Relaxed structures from a DFT study of the reaction O-GaMe2* + O → O-GaMe(CH2)* + OH (hydrogen abstraction by a radical; following O-H* + GaMe3 → O-GaMe2* + CH4; the grafted Ga is bonded to one O and one OH of the surface) on α-cristobalite SiO2(101) with 4.9 single silanols per nm²

They can include metastable forms, forms that only their symmetry keeps from distorting, and reference structures, such as a clean host or a free molecule. Many lattices were held, and may come from another functional. Learned potentials proposed many of the starting structures, and made any amorphous part.

A slab (2 C, 1 Ga, 21 H, 65 O and 32 Si atoms, net moment 2 μB), relaxed in r2SCAN+rVV10 with the first 40 atoms held:
121
Lattice="12.8567 0 0 -2.0524 12.6918 0 0 0 25" pbc="T T F"
H 7.08 2.814 6
H 3.353 5.987 6
H -0.375 9.16 6
H 8.755 12.333 6
H 1.73 0.184 6.474
H 10.859 3.357 6.474
H 7.132 6.53 6.474
H 3.405 9.703 6.474
O 5.86 1.102 7.332
O 2.133 4.275 7.332
O 11.262 7.448 7.332
O 7.535 10.621 7.332
Si 6.589 2.542 7.355
Si 2.862 5.715 7.355
Si -0.866 8.888 7.355
Si 8.264 12.061 7.355
Si 2.254 0.294 7.843
O 9.266 0.518 7.774
Si 11.383 3.467 7.843
O 5.539 3.691 7.774
Si 7.656 6.64 7.843
O 1.812 6.864 7.774
Si 3.929 9.813 7.843
O 10.942 10.037 7.774
O 0 2.816 7.898
O 9.129 5.989 7.898
O 5.402 9.162 7.898
O 1.675 12.335 7.898
Si 5.232 0.017 8.345
O 2.383 1.84 8.29
Si 1.505 3.19 8.345
O 11.512 5.013 8.29
Si 10.634 6.363 8.345
O 7.785 8.186 8.29
Si 6.907 9.536 8.345
O 4.058 11.358 8.29
O 7.806 2.577 8.414
O 4.078 5.75 8.414
O 0.351 8.923 8.414
O 9.48 12.096 8.414
Si 9.105 1.718 8.857
O 10.409 2.673 8.868
Si 5.376 4.894 8.861
O 6.683 5.844 8.867
Si 1.646 8.067 8.853
O 2.958 9.013 8.867
Si 10.782 11.239 8.853
O -0.774 12.197 8.864
O 5.268 0.65 9.827
O 1.531 3.837 9.82
O 10.636 6.996 9.829
O 6.975 10.152 9.83
O 8.906 1.149 10.362
O 5.167 4.357 10.374
O 1.395 7.526 10.354
O 10.601 10.67 10.352
O 0.044 2.172 11.207
Si 0.842 3.583 11.25
O 5.505 8.466 11.225
O 1.765 11.636 11.209
Si 4.577 0.37 11.253
O 9.197 5.324 11.259
Si 9.975 6.75 11.277
Si 6.304 9.874 11.262
O 5.261 11.086 11.539
O 3.56 1.578 11.585
O -0.169 4.792 11.585
O 8.957 7.955 11.629
Si 9.373 1.345 11.903
Si 5.614 4.534 11.925
Si 1.892 7.703 11.884
Si 11.078 10.89 11.887
O 3.365 7.057 12.025
O -0.312 10.277 12.144
O 10.852 0.758 12.151
O 7.095 3.94 12.15
O 9.443 2.902 12.314
O 2.032 9.249 12.337
O -1.667 12.462 12.254
O 5.75 0.381 12.385
Si 12.402 1.142 12.365
O 2.001 3.578 12.379
Si 8.643 4.304 12.4
O 5.696 6.084 12.385
O 11.144 6.77 12.393
Si 4.885 7.484 12.361
O 7.422 9.907 12.425
Si 1.235 10.665 12.42
Si 3.307 2.694 12.734
Si 5.022 12.203 12.669
O 8.334 0.501 12.835
O 4.579 3.688 12.845
Si -0.401 5.898 12.75
O 0.872 6.894 12.848
Si 8.779 9.082 12.791
O 10.007 10.131 12.824
O 5.027 8.325 13.745
O -0.218 1.854 13.815
O 1.517 11.434 13.8
O 8.837 5.002 13.859
H 4.965 10.401 14.022
H 0.693 1.816 14.145
O 2.937 1.93 14.126
O 4.675 11.338 14.058
H 3.2 0.999 14.178
H 9.746 5.055 14.189
O -0.742 5.151 14.155
H -0.439 4.24 14.259
H 8.406 7.477 14.296
O 8.666 8.404 14.253
H 4.71 7.893 14.582
H 2.768 8.905 15.054
Ga 2.814 11.398 15.126
H 5.397 1.184 15.352
C 2.984 9.57 15.893
O 3.981 7.309 16.011
C 5.081 0.407 16.053
H 4.02 9.5 16.237
H 4.15 0.727 16.524
H 2.294 9.401 16.718
H 5.846 0.301 16.825

A slab (2 C, 1 Ga, 21 H, 65 O and 32 Si atoms, net moment 2 μB), relaxed in r2SCAN+rVV10 with the first 40 atoms held:
121
Lattice="12.8567 0 0 -2.0524 12.6918 0 0 0 25" pbc="T T F"
H 7.08 2.814 6
H 3.353 5.987 6
H -0.375 9.16 6
H 8.755 12.333 6
H 1.73 0.184 6.474
H 10.859 3.357 6.474
H 7.132 6.53 6.474
H 3.405 9.703 6.474
O 5.86 1.102 7.332
O 2.133 4.275 7.332
O 11.262 7.448 7.332
O 7.535 10.621 7.332
Si 6.589 2.542 7.355
Si 2.862 5.715 7.355
Si -0.866 8.888 7.355
Si 8.264 12.061 7.355
Si 2.254 0.294 7.843
O 9.266 0.518 7.774
Si 11.383 3.467 7.843
O 5.539 3.691 7.774
Si 7.656 6.64 7.843
O 1.812 6.864 7.774
Si 3.929 9.813 7.843
O 10.942 10.037 7.774
O 0 2.816 7.898
O 9.129 5.989 7.898
O 5.402 9.162 7.898
O 1.675 12.335 7.898
Si 5.232 0.017 8.345
O 2.383 1.84 8.29
Si 1.505 3.19 8.345
O 11.512 5.013 8.29
Si 10.634 6.363 8.345
O 7.785 8.186 8.29
Si 6.907 9.536 8.345
O 4.058 11.358 8.29
O 7.806 2.577 8.414
O 4.078 5.75 8.414
O 0.351 8.923 8.414
O 9.48 12.096 8.414
Si 9.104 1.717 8.859
O 10.408 2.672 8.868
Si 5.377 4.895 8.862
O 6.684 5.844 8.867
Si 1.646 8.068 8.853
O 2.958 9.012 8.867
Si 10.782 11.239 8.853
O -0.775 12.197 8.864
O 5.272 0.654 9.825
O 1.531 3.831 9.823
O 10.64 6.991 9.831
O 6.979 10.157 9.827
O 10.595 10.668 10.35
O 8.901 1.15 10.365
O 5.167 4.375 10.382
O 1.393 7.529 10.354
Si 4.577 0.366 11.248
O 0.038 2.168 11.212
O 5.507 8.452 11.191
O 1.756 11.637 11.185
Si 0.844 3.575 11.254
O 9.214 5.303 11.26
Si 9.981 6.736 11.278
Si 6.303 9.864 11.253
O 5.251 11.066 11.536
O 3.566 1.579 11.578
O -0.162 4.79 11.589
O 8.955 7.932 11.63
Si 9.36 1.329 11.911
Si 5.609 4.542 11.936
Si 1.89 7.715 11.883
Si 11.071 10.883 11.886
O 3.365 7.073 12.02
O -0.316 10.276 12.136
O 10.844 0.752 12.154
O 7.093 3.955 12.158
O 9.423 2.884 12.336
Si 4.887 7.492 12.345
O 2.029 9.26 12.336
O -1.679 12.454 12.258
O 5.749 0.369 12.378
Si 12.394 1.135 12.367
O 2 3.566 12.385
Si 8.644 4.298 12.406
O 5.687 6.09 12.418
O 11.149 6.764 12.397
O 7.421 9.893 12.414
Si 1.23 10.678 12.408
Si 3.311 2.684 12.736
Si 5.008 12.176 12.674
O 8.327 0.47 12.838
O 4.575 3.69 12.849
Si -0.392 5.897 12.752
O 0.877 6.899 12.85
Si 8.774 9.065 12.786
O 10.005 10.112 12.82
O 5.032 8.385 13.7
O -0.224 1.847 13.818
O 1.514 11.469 13.772
O 8.85 5.008 13.859
H 4.909 10.346 13.975
O 4.648 11.291 14.047
H 0.686 1.8 14.148
O 2.952 1.909 14.123
H 3.21 0.974 14.159
H 9.759 5.037 14.192
O -0.724 5.15 14.16
O 8.636 8.384 14.245
H -0.431 4.234 14.253
H 8.489 7.432 14.28
H 5.081 7.984 14.596
Ga 2.785 11.355 15.134
H 5.435 1.132 15.329
H 2.469 8.693 15.268
C 2.689 9.563 15.888
C 5.118 0.361 16.035
O 5.012 7.778 16.334
H 4.337 8.497 16.443
H 4.211 0.714 16.531
H 5.898 0.247 16.791
H 2.524 9.398 16.954

A slab (2 C, 1 Ga, 20 H, 64 O and 32 Si atoms, net moment 1 μB), relaxed in r2SCAN+rVV10 with the first 40 atoms held:
119
Lattice="12.8567 0 0 -2.0524 12.6918 0 0 0 25" pbc="T T F"
H 7.08 2.814 6
H 3.353 5.987 6
H -0.375 9.16 6
H 8.755 12.333 6
H 1.73 0.184 6.474
H 10.859 3.357 6.474
H 7.132 6.53 6.474
H 3.405 9.703 6.474
O 5.86 1.102 7.332
O 2.133 4.275 7.332
O 11.262 7.448 7.332
O 7.535 10.621 7.332
Si 6.589 2.542 7.355
Si 2.862 5.715 7.355
Si -0.866 8.888 7.355
Si 8.264 12.061 7.355
Si 2.254 0.294 7.843
O 9.266 0.518 7.774
Si 11.383 3.467 7.843
O 5.539 3.691 7.774
Si 7.656 6.64 7.843
O 1.812 6.864 7.774
Si 3.929 9.813 7.843
O 10.942 10.037 7.774
O 0 2.816 7.898
O 9.129 5.989 7.898
O 5.402 9.162 7.898
O 1.675 12.335 7.898
Si 5.232 0.017 8.345
O 2.383 1.84 8.29
Si 1.505 3.19 8.345
O 11.512 5.013 8.29
Si 10.634 6.363 8.345
O 7.785 8.186 8.29
Si 6.907 9.536 8.345
O 4.058 11.358 8.29
O 7.806 2.577 8.414
O 4.078 5.75 8.414
O 0.351 8.923 8.414
O 9.48 12.096 8.414
Si 9.105 1.719 8.856
O 10.408 2.673 8.867
Si 5.376 4.894 8.86
O 6.683 5.845 8.867
Si 1.646 8.067 8.852
O 2.958 9.011 8.868
Si 10.782 11.239 8.852
O -0.774 12.197 8.864
O 5.275 0.649 9.827
O 1.537 3.835 9.821
O 10.639 6.995 9.829
O 6.966 10.148 9.835
O 1.391 7.517 10.349
O 10.595 10.67 10.349
O 8.909 1.147 10.358
O 5.166 4.36 10.375
O 0.051 2.166 11.202
O 5.526 8.445 11.234
O 1.771 11.628 11.194
Si 4.585 0.36 11.252
Si 0.853 3.574 11.252
O 9.198 5.322 11.255
Si 9.978 6.746 11.277
Si 6.306 9.867 11.272
O 3.565 1.567 11.581
O -0.158 4.784 11.589
O 8.964 7.952 11.63
O 5.261 11.071 11.567
Si 9.379 1.344 11.898
Si 5.615 4.527 11.925
Si 1.883 7.701 11.878
Si 11.083 10.887 11.881
O 3.355 7.051 12.026
O 10.858 0.755 12.144
O 7.098 3.936 12.142
O -0.308 10.268 12.12
O 9.452 2.902 12.307
O 2.034 9.245 12.325
O -1.66 12.458 12.252
O 5.754 0.373 12.386
Si 12.409 1.136 12.36
O 2.008 3.561 12.384
Si 8.645 4.3 12.395
O 5.691 6.076 12.397
O 11.146 6.757 12.394
Si 4.875 7.47 12.354
O 7.426 9.894 12.433
Si 1.237 10.663 12.407
Si 3.317 2.676 12.737
Si 5.027 12.204 12.688
O 8.342 0.504 12.83
O 4.584 3.678 12.844
Si -0.398 5.888 12.753
Si 8.791 9.078 12.793
O 10.016 10.129 12.824
O 0.869 6.895 12.851
O 5.004 8.318 13.749
O -0.213 1.85 13.81
O 1.514 11.431 13.784
O 8.83 4.995 13.856
H 0.696 1.8 14.146
O 2.961 1.909 14.129
H 5.074 10.473 14.103
O 4.705 11.375 14.098
H 3.226 0.977 14.179
H -0.449 4.219 14.246
O -0.726 5.141 14.16
H 9.736 5.063 14.188
H 8.37 7.498 14.313
O 8.695 8.403 14.257
H 4.308 8.219 14.415
Ga 2.772 11.238 15.148
H 2.155 8.641 15.394
H 5.31 1.016 15.487
C 2.885 9.386 15.712
C 5.003 0.201 16.147
H 3.554 9.039 16.499
H 4.063 0.485 16.624
H 5.761 0.087 16.925
